Relaxed structures: Pnma Ca2SiO4(100) on P3221 SiO2(10-11)

2 cells of Ca2SiO4(100) on 2 of SiO2(10-11), with [001] along [1-210]; the film is strained by +1.4% and −3.9% in the plane and +1.4% along its normal. The learned potential PET-MAD placed the film on the substrate, for up to three pairs of terminations. DFT then relaxed up to 6 Å on each side of the interface, with the rest of the substrate held and the rest of the film rigid, and the same atoms of each slab alone.

The interface (32 Ca, 136 O and 52 Si atoms), relaxed in r2SCAN+rVV10:
220
Lattice="4.874 0 0 0 13.6808 0 0 0 56" pbc="T T F"
O 3.217 0.142 7.454
O 0.78 6.982 7.454
O 3.18 5.485 7.601
O 0.743 12.325 7.601
Si 2.142 6.693 8.064
Si 4.579 13.533 8.064
O 1.702 3.316 8.186
O 4.139 10.157 8.186
Si 2.88 4.304 8.644
Si 0.443 11.144 8.644
O 0.51 1.047 8.799
O 2.947 7.887 8.799
Si 0.67 2.579 9.192
O 4.133 3.442 9.208
Si 3.107 9.419 9.192
O 1.696 10.282 9.208
O 1.983 5.482 9.643
O 4.42 12.323 9.643
O 1.455 2.608 10.641
O 3.892 9.449 10.641
O 3.413 0.697 11.012
Si 1.172 5.924 11.033
O 0.976 7.538 11.012
Si 3.609 12.764 11.033
O 4.59 5.261 11.234
O 2.153 12.101 11.234
Si 2.519 1.904 11.651
Si 0.082 8.745 11.651
O 3.544 3.045 12.23
O 2.13 5.372 12.209
O 1.107 9.886 12.23
O 4.567 12.213 12.209
Si 3.569 4.657 12.357
Si 1.132 11.497 12.357
O 1.675 1.264 12.867
O 4.112 8.105 12.867
O 4.112 5.041 13.825
O 1.675 11.881 13.825
Si 1.132 1.648 14.335
Si 3.569 8.488 14.335
O 4.529 1.033 14.53
O 1.107 3.26 14.461
O 2.092 7.874 14.53
O 3.544 10.1 14.461
Si 0.173 4.455 15.007
Si 2.61 11.295 15.007
O 2.092 1.036 15.483
O 4.529 7.876 15.483
O 1.107 5.65 15.552
O 3.544 12.49 15.552
Si 3.569 0.421 15.678
Si 1.132 7.262 15.678
O 4.112 3.869 16.188
O 1.675 10.709 16.188
O 4.112 0.805 17.146
O 1.675 7.645 17.146
Si 3.569 4.253 17.656
Si 1.132 11.093 17.656
O 3.544 5.864 17.783
O 1.107 12.705 17.783
O 2.092 3.638 17.851
O 4.529 10.478 17.851
Si 0.173 0.219 18.328
Si 2.61 7.059 18.328
O 4.529 3.641 18.805
O 2.092 10.481 18.805
O 1.107 1.414 18.873
O 3.544 8.255 18.873
Si 1.132 3.026 19
Si 3.569 9.866 19
O 1.675 6.474 19.51
O 4.112 13.314 19.51
O 1.675 3.41 20.468
O 4.112 10.25 20.468
Si 3.66 0.043 21.014
O 3.608 1.657 21.023
Si 1.101 6.888 20.954
O 4.452 6.382 21.062
O 1.134 8.502 21.128
O 2.236 13.067 21.384
Si 2.718 2.877 21.586
Si 0.17 9.681 21.651
O 3.666 4.095 22.025
O 2.033 6.214 22.084
Si 3.557 5.694 22.226
O 1.089 10.868 22.237
O 4.665 13.197 22.16
Si 1.191 12.471 22.461
O 4.074 9.115 22.839
O 1.925 2.325 22.874
O 4.136 6.105 23.65
O 1.567 12.71 24.025
Si 1.369 2.823 24.299
O 4.791 2.121 24.427
O 1.242 4.427 24.394
Si 3.932 9.588 24.367
O 3.674 11.191 24.423
Si 0.131 5.556 24.905
Si 2.702 12.324 25.122
O 0.482 9.495 25.15
O 1.02 6.882 25.305
O 2.913 8.718 25.259
O 3.624 13.636 25.38
O 2.371 2.291 25.492
Si 3.826 1.55 25.582
Si 1.437 8.325 25.799
O 4.135 4.906 26.038
O 2.312 11.666 26.532
Ca 0.028 11.196 26.913
O 4.643 1.841 26.972
O 1.225 8.594 27.409
Ca 0.503 3.998 27.52
O 0.406 13.109 27.893
O 1.079 6.017 28.028
Si 4.684 0.828 28.342
Si 0.531 7.442 28.486
O 3.839 7.674 28.579
O 3.114 0.792 28.666
Ca 2.365 12.502 28.875
O 4.106 10.918 28.99
O 3.983 4.038 29.256
Ca 2.732 5.93 29.502
O 0.576 1.479 29.607
Ca 2.665 9.315 29.552
O 1.222 7.719 29.946
Ca 2.589 2.379 30.028
O 1.431 11.106 30.485
Si 4.683 11.118 30.533
O 1.441 4.254 30.599
Si 4.708 4.227 30.727
O 4.066 12.476 31.2
O 4.108 5.611 31.366
O 4.052 9.841 31.36
O 4.111 3.007 31.647
Ca 0.075 0.826 31.951
Ca 0.117 7.746 31.964
Ca 2.538 4.354 32.655
Ca 2.538 11.195 32.655
O 1.62 2.246 33.289
O 1.619 6.461 33.292
O 1.62 9.086 33.289
O 1.619 13.302 33.292
Si 2.258 0.934 34.038
Si 2.258 7.774 34.038
O 3.873 0.934 34.073
O 3.873 7.774 34.073
O 3.572 4.354 34.702
O 3.572 11.195 34.702
Ca 0.168 2.644 35.137
Ca 0.167 6.065 35.137
Ca 0.168 9.484 35.137
Ca 0.167 12.905 35.137
O 1.638 0.934 35.572
O 1.638 7.775 35.572
O 1.337 4.354 36.201
Si 2.952 4.354 36.236
O 1.337 11.194 36.201
Si 2.952 11.194 36.236
O 3.591 3.041 36.982
O 3.591 5.666 36.983
O 3.591 9.882 36.982
O 3.591 12.506 36.983
Ca 2.672 0.934 37.618
Ca 2.672 7.774 37.618
Ca 0.235 4.353 38.319
Ca 0.235 11.194 38.319
O 1.155 2.246 38.955
O 1.152 6.461 38.954
O 1.155 9.087 38.955
O 1.152 13.302 38.954
Si 0.515 0.934 39.701
O 3.774 0.934 39.736
Si 0.515 7.774 39.701
O 3.774 7.774 39.736
O 4.075 4.354 40.365
O 4.075 11.194 40.365
Ca 2.605 2.643 40.803
Ca 2.605 6.063 40.798
Ca 2.605 9.484 40.803
Ca 2.605 12.904 40.798
O 1.135 0.933 41.235
O 1.135 7.773 41.235
O 1.435 4.354 41.865
Si 4.695 4.354 41.9
O 1.435 11.194 41.865
Si 4.695 11.194 41.9
O 4.055 3.041 42.645
O 4.057 5.666 42.647
O 4.055 9.882 42.645
O 4.057 12.506 42.647
Ca 0.101 0.933 43.282
Ca 0.101 7.774 43.282
Ca 2.557 4.355 43.991
Ca 2.557 11.196 43.991
O 1.642 2.246 44.57
O 1.641 6.462 44.572
O 1.642 9.087 44.57
O 1.641 13.302 44.572
Si 2.264 0.934 45.311
Si 2.264 7.774 45.311
O 3.87 0.935 45.431
O 3.87 7.775 45.431
O 3.642 4.354 45.997
O 3.642 11.195 45.997
Ca 0.214 2.706 46.411
Ca 0.213 6.003 46.413
Ca 0.214 9.546 46.411
Ca 0.213 12.844 46.413
O 1.592 0.935 46.843
O 1.592 7.775 46.843
O 1.403 4.353 47.369
O 1.403 11.194 47.369
Si 2.997 4.355 47.542
Si 2.997 11.195 47.542
O 3.563 2.964 48.219
O 3.561 5.747 48.218
O 3.563 9.804 48.219
O 3.561 12.587 48.218
Ca 2.849 0.937 48.563
Ca 2.849 7.777 48.563

The strained slab of Pnma Ca2SiO4(100) alone (32 Ca, 64 O and 16 Si atoms), relaxed in r2SCAN+rVV10:
112
Lattice="4.874 0 0 0 13.6808 0 0 0 34.56" pbc="T T F"
Ca 0.426 4.36 6.689
Ca 0.426 11.2 6.689
O 1.137 2.333 7.026
O 1.137 6.388 7.026
O 1.137 9.174 7.026
O 1.137 13.228 7.026
Si 0.572 0.94 7.703
Si 0.572 7.781 7.703
O 3.851 0.94 7.873
O 3.851 7.781 7.873
O 4.044 4.36 8.401
O 4.044 11.2 8.401
Ca 2.664 2.59 8.832
Ca 2.664 6.131 8.83
Ca 2.664 9.43 8.832
Ca 2.664 12.971 8.83
O 1.219 0.94 9.248
O 1.219 7.78 9.248
O 1.45 4.361 9.81
O 1.45 11.201 9.81
Si 4.717 4.36 9.932
Si 4.717 11.201 9.932
O 4.093 3.046 10.672
O 4.093 5.674 10.672
O 4.093 9.887 10.672
O 4.093 12.515 10.672
Ca 0.139 0.94 11.262
Ca 0.139 7.78 11.262
Ca 2.556 4.361 11.967
Ca 2.556 11.201 11.967
O 1.638 2.252 12.601
O 1.637 6.468 12.604
O 1.638 9.093 12.601
O 1.637 13.308 12.604
Si 2.276 0.94 13.35
Si 2.276 7.781 13.35
O 3.891 0.941 13.384
O 3.891 7.781 13.384
O 3.59 4.361 14.013
O 3.59 11.201 14.013
Ca 0.186 2.651 14.448
Ca 0.185 6.071 14.449
Ca 0.186 9.491 14.448
Ca 0.185 12.912 14.449
O 1.656 0.941 14.884
O 1.656 7.781 14.884
O 1.355 4.361 15.513
Si 2.97 4.36 15.548
O 1.355 11.201 15.513
Si 2.97 11.201 15.548
O 3.609 3.048 16.294
O 3.609 5.672 16.295
O 3.609 9.888 16.294
O 3.609 12.513 16.295
Ca 2.69 0.941 16.93
Ca 2.69 7.781 16.93
Ca 0.253 4.36 17.631
Ca 0.253 11.2 17.631
O 1.173 2.253 18.267
O 1.17 6.468 18.266
O 1.173 9.093 18.267
O 1.17 13.308 18.266
Si 0.533 0.94 19.013
O 3.792 0.941 19.048
Si 0.533 7.781 19.013
O 3.792 7.781 19.048
O 4.093 4.36 19.677
O 4.093 11.201 19.677
Ca 2.623 2.65 20.114
Ca 2.623 6.07 20.11
Ca 2.623 9.491 20.114
Ca 2.623 12.91 20.11
O 1.153 0.939 20.547
O 1.153 7.78 20.547
O 1.454 4.361 21.176
Si 4.713 4.36 21.211
O 1.454 11.201 21.176
Si 4.713 11.201 21.211
O 4.073 3.048 21.957
O 4.075 5.673 21.959
O 4.073 9.888 21.957
O 4.075 12.513 21.959
Ca 0.119 0.94 22.594
Ca 0.119 7.78 22.594
Ca 2.575 4.362 23.303
Ca 2.575 11.203 23.303
O 1.66 2.253 23.882
O 1.659 6.468 23.884
O 1.66 9.093 23.882
O 1.659 13.309 23.884
Si 2.282 0.941 24.623
Si 2.282 7.781 24.623
O 3.888 0.941 24.743
O 3.888 7.782 24.743
O 3.66 4.361 25.308
O 3.66 11.201 25.308
Ca 0.232 2.713 25.722
Ca 0.231 6.01 25.724
Ca 0.232 9.553 25.722
Ca 0.231 12.85 25.724
O 1.61 0.942 26.154
O 1.61 7.782 26.154
O 1.421 4.36 26.68
O 1.421 11.2 26.68
Si 3.015 4.361 26.854
Si 3.015 11.202 26.854
O 3.581 2.971 27.531
O 3.579 5.753 27.53
O 3.581 9.811 27.531
O 3.579 12.594 27.53
Ca 2.867 0.943 27.875
Ca 2.867 7.784 27.875
